Relaxed structures: Ba3Ga2

The outermost plane of Ba on both faces of a (110) film of Ba3Ga2 was replaced by Ca, Sr or Eu. The film has 20 atoms in its cell. They relaxed, at the in-plane lattice that an earlier step gave it.

A (110) film of Ba3Ga2, about 12 Å thick, relaxed in PBEsol:
20
Lattice="9.1896 0.0003 0 -1.3973 6.1544 0 0 0 23.2395" pbc="T T F"
Ba 0.586 1.642 6.362
Ba 5.464 2.389 6.791
Ga 5.857 5.722 7.157
Ba 2.286 5.205 7.649
Ga 7.981 4.526 7.779
Ga 2.625 2.116 9.047
Ba 8.242 1.543 9.698
Ba 5.072 4.524 10.175
Ga 4.669 1.145 10.26
Ba 0.416 5.15 10.679
Ba 2.379 2.314 12.56
Ga 8.713 0.165 12.98
Ba 6.912 2.94 13.064
Ba 3.743 5.921 13.541
Ga 0.17 5.348 14.192
Ga 4.004 2.938 15.461
Ba 0.509 2.259 15.59
Ga 6.128 1.742 16.082
Ba 6.521 5.075 16.449
Ba 2.21 5.822 16.878

A (110) film of Ba3Ga2, about 12 Å thick, relaxed in r2SCAN:
20
Lattice="9.1896 0.0003 0 -1.3973 6.1544 0 0 0 23.2395" pbc="T T F"
Ba 0.563 1.703 6.187
Ba 5.423 2.44 6.517
Ga 5.834 5.771 6.957
Ba 2.247 5.277 7.544
Ga 7.904 4.589 7.665
Ga 2.602 2.158 9.011
Ba 8.233 1.563 9.588
Ba 5.053 4.525 10.062
Ga 4.618 1.164 10.235
Ba 0.41 5.135 10.632
Ba 2.385 2.329 12.607
Ga 8.764 0.146 13.004
Ba 6.932 2.94 13.177
Ba 3.752 5.902 13.651
Ga 0.193 5.306 14.228
Ga 4.081 2.875 15.575
Ba 0.548 2.187 15.696
Ga 6.151 1.694 16.282
Ba 6.562 5.024 16.723
Ba 2.232 5.761 17.053

A (110) film of Ba3Ga2, about 12 Å thick, with Ca for the outermost Ba, relaxed in PBEsol:
20
Lattice="9.1896 0.0003 0 -1.3973 6.1544 0 0 0 23.5146" pbc="T T F"
Ba 5.406 2.211 6.839
Ca 0.439 1.294 6.888
Ga 5.779 5.59 7.279
Ba 2.086 4.954 7.658
Ga 7.858 4.368 8.005
Ga 2.495 1.945 9.116
Ba 8.069 1.445 9.991
Ga 4.58 0.913 10.22
Ba 4.959 4.27 10.152
Ba 0.35 5.131 10.87
Ba 2.446 2.333 12.644
Ga 8.803 0.397 13.295
Ba 7.026 3.194 13.363
Ba 3.916 6.019 13.524
Ga 0.3 5.519 14.398
Ga 4.127 3.096 15.509
Ba 0.709 2.51 15.856
Ga 6.206 1.874 16.236
Ca 3.753 0.016 16.626
Ba 6.579 5.253 16.676

A (110) film of Ba3Ga2, about 12 Å thick, with Ca for the outermost Ba, relaxed in r2SCAN:
20
Lattice="9.1896 0.0003 0 -1.3973 6.1544 0 0 0 23.5146" pbc="T T F"
Ba 5.393 2.279 6.54
Ca 0.425 1.426 6.778
Ga 5.799 5.654 7.064
Ba 2.079 5.058 7.565
Ga 7.815 4.437 7.863
Ga 2.472 1.991 9.089
Ba 8.048 1.453 9.916
Ba 4.948 4.287 10.015
Ga 4.529 0.951 10.222
Ba 0.346 5.096 10.82
Ba 2.45 2.368 12.694
Ga 8.853 0.359 13.293
Ba 7.037 3.177 13.5
Ba 3.937 6.011 13.599
Ga 0.324 5.473 14.426
Ga 4.17 3.027 15.651
Ba 0.716 2.406 15.95
Ga 6.186 1.811 16.45
Ca 2.37 6.038 16.736
Ba 6.592 5.185 16.975

A (110) film of Ba3Ga2, about 12 Å thick, with Sr for the outermost Ba, relaxed in PBEsol:
20
Lattice="9.1896 0.0003 0 -1.3973 6.1544 0 0 0 23.5146" pbc="T T F"
Sr 0.454 1.447 6.653
Ba 5.362 2.277 6.855
Ga 5.732 5.634 7.283
Ba 2.128 5.055 7.728
Ga 7.84 4.43 7.995
Ga 2.515 2.009 9.152
Ba 8.128 1.468 9.926
Ba 4.99 4.355 10.215
Ga 4.601 0.986 10.271
Ba 0.359 5.13 10.866
Ba 2.436 2.334 12.649
Ga 8.781 0.324 13.244
Ba 6.995 3.109 13.299
Ba 3.857 5.997 13.589
Ga 0.281 5.455 14.363
Ga 4.145 3.034 15.52
Ba 0.667 2.409 15.787
Ga 6.253 1.83 16.232
Ba 6.623 5.188 16.659
Sr 2.341 6.017 16.861

A (110) film of Ba3Ga2, about 12 Å thick, with Sr for the outermost Ba, relaxed in r2SCAN:
20
Lattice="9.1896 0.0003 0 -1.3973 6.1544 0 0 0 23.5146" pbc="T T F"
Sr 0.448 1.556 6.523
Ba 5.341 2.339 6.561
Ga 5.749 5.691 7.078
Ba 2.124 5.147 7.632
Ga 7.796 4.496 7.851
Ga 2.502 2.054 9.121
Ba 8.111 1.482 9.839
Ba 4.978 4.364 10.088
Ga 4.554 1.019 10.273
Ba 0.358 5.105 10.811
Ba 2.437 2.359 12.703
Ga 8.828 0.291 13.242
Ba 7.007 3.1 13.426
Ba 3.874 5.982 13.676
Ga 0.293 5.41 14.394
Ga 4.189 2.969 15.664
Ba 0.671 2.317 15.882
Ga 6.236 1.774 16.436
Ba 6.644 5.126 16.953
Sr 2.347 5.908 16.991

A (110) film of Ba3Ga2, about 12 Å thick, with Eu for the outermost Ba, spin-polarized, relaxed in PBEsol:
20
Lattice="9.1896 0.0003 0 -1.3973 6.1544 0 0 0 23.5146" pbc="T T F"
Eu 0.451 1.42 6.827
Ba 5.415 2.244 6.838
Ga 5.813 5.611 7.286
Ba 2.127 5.016 7.654
Ga 7.917 4.38 7.923
Ga 2.508 1.972 9.132
Ba 8.088 1.455 9.948
Ba 4.962 4.306 10.181
Ga 4.577 0.954 10.275
Ba 0.364 5.131 10.837
Ba 2.432 2.333 12.677
Ga 8.805 0.356 13.239
Ba 7.023 3.158 13.333
Ba 3.897 6.009 13.567
Ga 0.287 5.492 14.383
Ga 4.068 3.085 15.592
Ba 0.668 2.448 15.861
Ga 6.172 1.853 16.228
Ba 6.57 5.221 16.677
Eu 2.344 6.044 16.688

A (110) film of Ba3Ga2, about 12 Å thick, with Eu for the outermost Ba, spin-polarized, relaxed in r2SCAN:
20
Lattice="9.1896 0.0003 0 -1.3973 6.1544 0 0 0 23.5146" pbc="T T F"
Ba 5.39 2.26 6.536
Eu 0.498 1.471 6.656
Ga 5.822 5.603 7.071
Ba 2.127 5.075 7.516
Ga 7.871 4.422 7.771
Ga 2.512 1.989 9.118
Ba 8.086 1.45 9.841
Ba 4.959 4.307 10.085
Ga 4.527 0.969 10.3
Ba 0.373 5.088 10.768
Ba 2.422 2.376 12.747
Ga 8.855 0.341 13.214
Ba 7.026 3.157 13.429
Ba 3.899 6.015 13.674
Ga 0.284 5.475 14.397
Ga 4.114 3.043 15.743
Ba 0.668 2.389 15.998
Ga 6.163 1.861 16.444
Eu 2.298 5.993 16.858
Ba 6.595 5.204 16.978
